Relaxed crystal structures

AgZn2AlTe4 (I-42m), relaxed in HSE06:
{"group": "I-42m", "cell": {"a": 6.261, "c": 12.198}, "sites": [["Ag", "2a", 0, 0, 0], ["Zn", "4d", 0, 0.5, 0.25], ["Al", "2b", 0, 0, 0.5], ["Te", "8i", 0.239, 0.239, 0.3727]]}
